Relaxed surfaces of AlPt8 (I4/mmm)

Miller indices refer to the conventional cell with roughly a = 8.3 Å, c = 3.9 Å. A slab's termination, or an adsorbate's site, needn't be the most stable one. Unless it was free, the lattice is the bulk crystal's, which may come from another functional.

A (301) slab with O added as an adsorbate (Al4OPt32), relaxed in RPBE with the first 18 atoms held:
37
Lattice="8.4171 0 0 4.1977 7.2956 0 0 0 21.1592" pbc="T T F"
Pt 5.587 1.622 5.847
Pt 4.192 4.034 5.847
Pt 8.422 1.592 5.887
Pt 6.999 4.048 5.926
Pt 9.834 4.045 5.927
Pt 5.58 6.506 5.887
Pt 8.41 6.507 5.927
Pt 11.247 6.504 5.92
Al 2.823 1.633 5.997
Al 0.001 0.001 8.13
Pt 2.761 0.015 8.134
Pt 1.39 2.386 8.134
Pt 4.196 2.427 8.134
Pt 7.035 2.401 8.223
Pt 5.589 4.9 8.223
Pt 11.225 4.908 8.221
Pt 9.852 7.282 8.221
Pt 8.427 4.874 8.278
Pt 1.391 0.795 10.407
Pt 4.213 0.788 10.427
Pt 7.003 0.782 10.433
Pt 4.168 5.704 10.444
Pt 2.792 3.288 10.454
Pt 8.426 3.288 10.512
Al 9.811 5.683 10.517
Pt 5.615 3.268 10.562
Pt 7.039 5.651 10.555
Pt 8.364 1.643 12.743
Pt 2.763 1.654 12.746
Pt 8.433 6.49 12.74
Pt 11.151 6.487 12.726
Pt 5.589 1.624 12.785
Al 7.111 3.957 12.757
Pt 9.774 4.105 12.767
Pt 5.612 6.603 12.787
Pt 4.092 3.997 12.879
O 5.818 4.769 13.773

A (301) slab with O added as an adsorbate (Al4OPt32), relaxed in RPBE with the first 18 atoms held:
37
Lattice="8.4171 0 0 4.1977 7.2956 0 0 0 21.1592" pbc="T T F"
Pt 5.587 1.622 5.847
Pt 4.192 4.034 5.847
Pt 8.422 1.592 5.887
Pt 6.999 4.048 5.926
Pt 9.834 4.045 5.927
Pt 5.58 6.506 5.887
Pt 8.41 6.507 5.927
Pt 11.247 6.504 5.92
Al 2.823 1.633 5.997
Al 0.001 0.001 8.13
Pt 2.761 0.015 8.134
Pt 1.39 2.386 8.134
Pt 4.196 2.427 8.134
Pt 7.035 2.401 8.223
Pt 5.589 4.9 8.223
Pt 11.225 4.908 8.221
Pt 9.852 7.282 8.221
Pt 8.427 4.874 8.278
Pt 1.385 0.801 10.362
Pt 7.006 0.77 10.438
Pt 4.162 5.689 10.438
Pt 4.233 0.784 10.452
Pt 2.79 3.278 10.452
Pt 8.411 3.283 10.527
Pt 7.041 5.653 10.527
Al 9.811 5.674 10.517
Pt 5.608 3.244 10.565
Pt 2.755 1.593 12.737
Pt 8.402 1.607 12.716
Al 7.154 4.137 12.733
Pt 5.583 6.481 12.716
Pt 11.18 6.466 12.741
Pt 9.816 4.086 12.76
Pt 8.437 6.47 12.76
Pt 5.578 1.555 12.905
Pt 4.129 4.059 12.905
O 5.897 3.41 13.841
